Relaxed structures: Cmc21 Ca3Ti2O7(100) on F-43m SiGe(110)

3 cells of Ca3Ti2O7(100) on 4 of SiGe(110), with [011] along [1-10]; the film is strained by +2.1% and −3.8% in the plane and +0.9% along its normal. The learned potential PET-MAD placed the film on the substrate, for up to three pairs of terminations. DFT then relaxed up to 6 Å on each side of the interface, with the rest of the substrate held and the rest of the film rigid, and the same atoms of each slab alone.

The interface (36 Ca, 48 Ge, 8 H, 84 O, 48 Si and 24 Ti atoms), relaxed in r2SCAN+rVV10:
248
Lattice="-7.8213 0 0 -3.9106 -11.061 0 0 0 56" pbc="T T F"
H -9.77 -7.421 6.531
H -5.859 -7.421 6.531
H -5.859 -1.89 6.531
H -1.949 -1.89 6.531
H -7.808 -10.541 6.561
H -3.897 -10.541 6.561
H -7.808 -5.011 6.561
H -3.897 -5.011 6.561
Si -7.814 -9.662 7.769
Si -3.903 -9.662 7.769
Ge -9.769 -8.313 7.784
Ge -5.858 -8.313 7.784
Si -7.814 -4.132 7.769
Si -3.903 -4.132 7.769
Ge -5.858 -2.783 7.784
Ge -1.948 -2.783 7.784
Ge -11.725 -11.059 9.704
Ge -7.814 -11.059 9.704
Si -9.771 -6.908 9.703
Si -5.86 -6.908 9.703
Ge -7.814 -5.528 9.704
Ge -3.903 -5.528 9.704
Si -5.86 -1.377 9.703
Si -1.95 -1.377 9.703
Si -7.819 -9.677 11.656
Si -3.908 -9.677 11.656
Ge -9.773 -8.294 11.658
Ge -5.862 -8.294 11.658
Si -7.819 -4.147 11.656
Si -3.908 -4.147 11.656
Ge -5.862 -2.764 11.658
Ge -1.952 -2.764 11.658
Si -9.777 -6.913 13.612
Si -5.866 -6.913 13.612
Ge -7.821 -5.53 13.612
Ge -3.911 -5.53 13.612
Si -5.866 -1.383 13.612
Si -1.955 -1.383 13.612
Ge -3.911 0 13.612
Ge 0 0 13.612
Si -7.821 -9.678 15.567
Si -3.911 -9.678 15.567
Ge -9.777 -8.296 15.567
Ge -5.866 -8.296 15.567
Si -7.821 -4.148 15.567
Si -3.911 -4.148 15.567
Ge -5.866 -2.765 15.567
Ge -1.955 -2.765 15.567
Si -9.777 -6.913 17.523
Si -5.866 -6.913 17.523
Ge -7.821 -5.53 17.523
Ge -3.911 -5.53 17.523
Si -5.866 -1.383 17.523
Si -1.955 -1.383 17.523
Ge -3.911 0 17.523
Ge 0 0 17.523
Si -7.821 -9.678 19.478
Si -3.911 -9.678 19.478
Ge -9.777 -8.296 19.478
Ge -5.866 -8.296 19.478
Si -7.821 -4.148 19.478
Si -3.911 -4.148 19.478
Ge -5.866 -2.765 19.478
Ge -1.955 -2.765 19.478
Si -9.777 -6.913 21.433
Si -5.866 -6.913 21.433
Ge -7.821 -5.53 21.433
Ge -3.911 -5.53 21.433
Si -5.866 -1.383 21.433
Si -1.955 -1.383 21.433
Ge -3.911 0 21.433
Ge 0 0 21.433
Si -7.821 -9.678 23.389
Si -3.911 -9.678 23.389
Ge -9.777 -8.296 23.389
Ge -5.866 -8.296 23.389
Si -7.821 -4.148 23.389
Si -3.911 -4.148 23.389
Ge -5.866 -2.765 23.389
Ge -1.955 -2.765 23.389
Ge -7.814 -5.549 25.332
Ge -3.9 -5.538 25.341
Si -5.862 -1.371 25.337
Si -1.953 -1.365 25.336
Ge -7.821 -11.038 25.353
Ge -3.905 -11.046 25.354
Si -9.772 -6.932 25.39
Si -5.854 -6.928 25.373
Si -7.82 -9.591 27.259
Si -3.9 -9.627 27.282
Si -7.814 -4.23 27.32
Si -3.898 -4.208 27.328
Ge -5.862 -2.856 27.263
Ge -1.935 -2.853 27.255
Ge -5.851 -8.227 27.412
Ge -9.779 -8.217 27.454
Si -1.904 -1.055 28.749
Si -5.823 -1.053 28.752
Ge -7.771 -10.873 29.306
Ge -7.812 -5.457 29.332
Ge -3.864 -10.878 29.361
Si -5.844 -6.81 29.393
Ge -3.908 -5.393 29.37
Si -9.796 -6.798 29.469
O -5.846 -7.633 30.828
O -9.812 -7.559 30.949
Ca -7.813 -8.554 31.728
Ca -3.963 -8.568 31.724
Ca -7.983 -4.357 32.032
O -6.029 -2.932 32.037
O -5.922 -10.601 32.106
O -9.468 -10.377 32.057
Ca -4.045 -4.33 32.093
O -1.675 -2.533 32.07
Ca -7.817 -0.925 32.128
Ca -3.822 -0.908 32.085
O -2.199 -4.784 33.361
O -7.766 -6.213 33.454
O -6.233 -8.395 33.59
O -3.863 -9.893 33.699
O -3.863 -2.573 33.737
Ti -9.697 -10.259 33.82
O -3.853 -6.93 33.828
Ti -5.782 -10.251 33.865
Ti -9.827 -6.566 33.943
O -5.431 -4.802 33.92
Ti -5.932 -2.858 33.871
Ti -1.936 -2.818 33.874
O -6.305 -1.047 33.911
O -9.316 -8.37 33.988
Ti -6.021 -6.614 33.983
O -7.777 -10.609 34.186
O -7.793 -3.259 34.167
O -1.554 -1.048 34.342
O -9.675 -6.239 35.731
Ca -7.744 -8.728 35.779
Ca -3.772 -8.587 35.775
O -6.229 -6.736 35.779
Ca -3.914 -4.719 35.773
Ca -3.785 -1.192 35.815
O -10.01 -10.366 35.885
O -5.659 -9.866 35.879
Ca -7.85 -4.77 35.869
O -2.2 -3.204 35.855
O -5.603 -2.701 35.869
Ca -7.637 -1.12 35.869
O -7.779 -10.569 37.515
O -9.372 -8.411 37.483
O -3.868 -6.882 37.515
O -5.461 -4.724 37.483
O -7.779 -3.195 37.515
O -1.55 -1.037 37.483
Ti -5.929 -10.273 37.771
Ti -9.837 -10.236 37.793
Ti -9.84 -6.586 37.771
Ti -5.927 -6.549 37.793
Ti -5.929 -2.899 37.771
Ti -2.016 -2.862 37.793
O -3.867 -9.934 37.99
O -6.157 -8.41 38.041
O -7.777 -6.247 37.99
O -2.247 -4.723 38.041
O -3.867 -2.56 37.99
O -6.157 -1.036 38.041
Ca -7.99 -8.311 39.513
Ca -4.03 -8.243 39.537
Ca -7.94 -4.556 39.537
Ca -4.08 -4.624 39.513
Ca -7.99 -0.937 39.513
Ca -4.03 -0.87 39.537
O -6.023 -10.554 39.696
O -9.457 -10.079 39.711
O -9.933 -6.867 39.696
O -5.547 -6.392 39.711
O -6.023 -3.18 39.696
O -1.636 -2.705 39.711
O -4.069 -8.708 41.77
O -7.5 -8.236 41.756
O -7.979 -5.021 41.77
O -3.589 -4.549 41.756
O -4.069 -1.334 41.77
O -7.5 -0.862 41.756
Ca -5.987 -10.087 41.929
Ca -9.897 -6.4 41.929
Ca -5.987 -2.713 41.929
Ca -9.945 -10.155 41.954
Ca -6.035 -6.468 41.954
Ca -2.124 -2.781 41.954
O -8.112 -10.254 43.426
O -4.201 -6.566 43.426
O -8.112 -2.88 43.426
O -9.731 -8.09 43.473
O -5.82 -4.403 43.473
O -1.91 -0.716 43.473
Ti -7.886 -8.392 43.672
Ti -3.977 -8.431 43.694
Ti -7.887 -4.745 43.694
Ti -3.975 -4.705 43.672
Ti -3.977 -1.058 43.694
Ti -7.886 -1.018 43.672
O -11.322 -10.255 43.982
O -5.821 -8.729 43.954
O -7.411 -6.568 43.982
O -1.91 -5.042 43.954
O -3.501 -2.881 43.982
O -5.821 -1.355 43.954
Ca -9.651 -10.403 45.604
Ca -5.797 -10.393 45.605
O -8.104 -8.615 45.616
O -3.724 -8.09 45.614
Ca -9.707 -6.705 45.605
Ca -5.74 -6.716 45.604
O -4.194 -4.928 45.616
O -7.634 -4.403 45.614
Ca -5.797 -3.018 45.605
Ca -1.83 -3.029 45.604
O -8.104 -1.241 45.616
O -3.724 -0.716 45.614
O -11.27 -10.261 47.271
O -5.817 -8.774 47.316
O -7.359 -6.574 47.271
O -1.906 -5.087 47.316
O -3.449 -2.887 47.271
O -5.817 -1.4 47.316
Ti -7.896 -8.385 47.586
Ti -3.973 -8.424 47.569
Ti -7.884 -4.737 47.569
Ti -3.986 -4.698 47.586
Ti -3.973 -1.05 47.569
Ti -7.896 -1.011 47.586
O -8.16 -10.256 47.809
O -9.737 -8.053 47.784
O -4.25 -6.569 47.809
O -5.826 -4.366 47.784
O -8.16 -2.882 47.809
O -1.915 -0.679 47.784
Ca -10.001 -10.173 49.227
Ca -6.091 -6.486 49.227
Ca -2.18 -2.799 49.227
Ca -5.98 -10.028 49.278
Ca -9.89 -6.341 49.278
Ca -5.98 -2.654 49.278
O -4.036 -8.726 49.447
O -7.947 -5.039 49.447
O -4.036 -1.352 49.447
O -7.486 -8.262 49.451
O -3.575 -4.575 49.451
O -7.486 -0.888 49.451

The strained slab of Cmc21 Ca3Ti2O7(100) alone (36 Ca, 84 O and 24 Ti atoms), relaxed in r2SCAN+rVV10:
144
Lattice="-7.8213 0 0 -3.9106 -11.061 0 0 0 30.72" pbc="T T F"
O -5.991 -10.569 6.643
O -9.432 -10.102 6.638
O -9.898 -6.882 6.643
O -5.518 -6.418 6.638
O -5.993 -3.199 6.643
O -1.611 -2.727 6.638
Ca -4.017 -8.18 6.812
Ca -7.937 -4.493 6.812
Ca -4.02 -0.805 6.811
Ca -8.038 -8.321 6.865
Ca -4.129 -4.633 6.865
Ca -8.04 -0.946 6.864
O -3.866 -9.882 8.308
O -6.211 -8.408 8.285
O -7.776 -6.195 8.307
O -2.298 -4.721 8.281
O -3.867 -2.508 8.306
O -6.21 -1.035 8.281
Ti -5.923 -10.263 8.521
Ti -9.846 -10.225 8.505
Ti -9.832 -6.577 8.521
Ti -5.934 -6.537 8.504
Ti -5.924 -2.891 8.519
Ti -2.026 -2.849 8.505
O -7.764 -10.622 8.779
O -9.301 -8.414 8.821
O -3.852 -6.934 8.78
O -5.39 -4.727 8.821
O -7.765 -3.247 8.78
O -1.48 -1.04 8.821
O -10.05 -10.459 10.47
O -5.669 -9.933 10.473
Ca -7.683 -8.562 10.489
Ca -3.833 -8.551 10.488
O -6.138 -6.771 10.47
O -9.579 -6.246 10.473
Ca -7.741 -4.864 10.488
Ca -3.774 -4.876 10.489
O -2.23 -3.083 10.47
O -5.67 -2.56 10.473
Ca -7.684 -1.19 10.489
Ca -3.834 -1.177 10.488
O -7.771 -10.568 12.142
O -9.364 -8.409 12.11
O -3.86 -6.88 12.142
O -5.453 -4.723 12.11
O -7.771 -3.193 12.142
O -1.542 -1.036 12.11
Ti -5.921 -10.272 12.399
Ti -9.829 -10.234 12.42
Ti -9.832 -6.585 12.399
Ti -5.918 -6.547 12.42
Ti -5.921 -2.898 12.399
Ti -2.008 -2.86 12.42
O -3.859 -9.932 12.617
O -7.769 -6.245 12.617
O -3.859 -2.558 12.617
O -6.149 -8.408 12.668
O -2.239 -4.721 12.668
O -6.149 -1.034 12.668
Ca -7.982 -8.309 14.14
Ca -4.072 -4.622 14.14
Ca -7.982 -0.935 14.14
Ca -4.022 -8.242 14.165
Ca -7.932 -4.555 14.165
Ca -4.022 -0.868 14.165
O -6.015 -10.552 14.323
O -9.449 -10.078 14.338
O -9.925 -6.865 14.323
O -5.539 -6.391 14.338
O -6.015 -3.178 14.323
O -1.628 -2.704 14.338
O -4.061 -8.707 16.397
O -7.492 -8.234 16.383
O -7.971 -5.02 16.397
O -3.581 -4.547 16.383
O -4.061 -1.333 16.397
O -7.492 -0.86 16.383
Ca -9.937 -10.153 16.581
Ca -5.978 -10.085 16.556
Ca -6.026 -6.466 16.581
Ca -9.889 -6.398 16.556
Ca -2.116 -2.779 16.581
Ca -5.978 -2.711 16.556
O -8.104 -10.252 18.053
O -9.723 -8.088 18.101
O -4.193 -6.565 18.053
O -5.812 -4.401 18.101
O -8.104 -2.878 18.053
O -1.901 -0.714 18.101
Ti -7.878 -8.39 18.299
Ti -3.969 -8.43 18.321
Ti -7.879 -4.743 18.321
Ti -3.967 -4.703 18.299
Ti -3.969 -1.056 18.321
Ti -7.878 -1.016 18.299
O -11.314 -10.253 18.609
O -5.812 -8.727 18.581
O -7.403 -6.566 18.609
O -1.902 -5.04 18.581
O -3.493 -2.879 18.609
O -5.812 -1.353 18.581
Ca -9.643 -10.401 20.231
Ca -5.789 -10.391 20.232
O -8.096 -8.613 20.243
O -3.716 -8.088 20.241
Ca -9.699 -6.704 20.232
Ca -5.732 -6.714 20.231
O -4.186 -4.926 20.243
O -7.626 -4.402 20.241
Ca -5.789 -3.017 20.232
Ca -1.821 -3.027 20.231
O -8.096 -1.239 20.243
O -3.716 -0.715 20.241
O -11.262 -10.259 21.899
O -5.809 -8.773 21.943
O -7.351 -6.572 21.899
O -1.898 -5.086 21.943
O -3.441 -2.885 21.899
O -5.809 -1.399 21.943
Ti -7.888 -8.383 22.213
Ti -3.965 -8.422 22.196
Ti -7.876 -4.736 22.196
Ti -3.978 -4.697 22.213
Ti -7.888 -1.01 22.213
Ti -3.965 -1.048 22.196
O -8.152 -10.255 22.437
O -9.729 -8.052 22.411
O -4.242 -6.567 22.437
O -5.818 -4.364 22.411
O -8.152 -2.88 22.437
O -1.907 -0.677 22.411
Ca -9.993 -10.171 23.854
Ca -5.972 -10.027 23.905
Ca -6.083 -6.484 23.854
Ca -9.882 -6.34 23.905
Ca -2.172 -2.797 23.854
Ca -5.972 -2.652 23.905
O -4.028 -8.725 24.074
O -7.478 -8.261 24.078
O -7.938 -5.037 24.074
O -3.567 -4.574 24.078
O -4.028 -1.351 24.074
O -7.478 -0.887 24.078
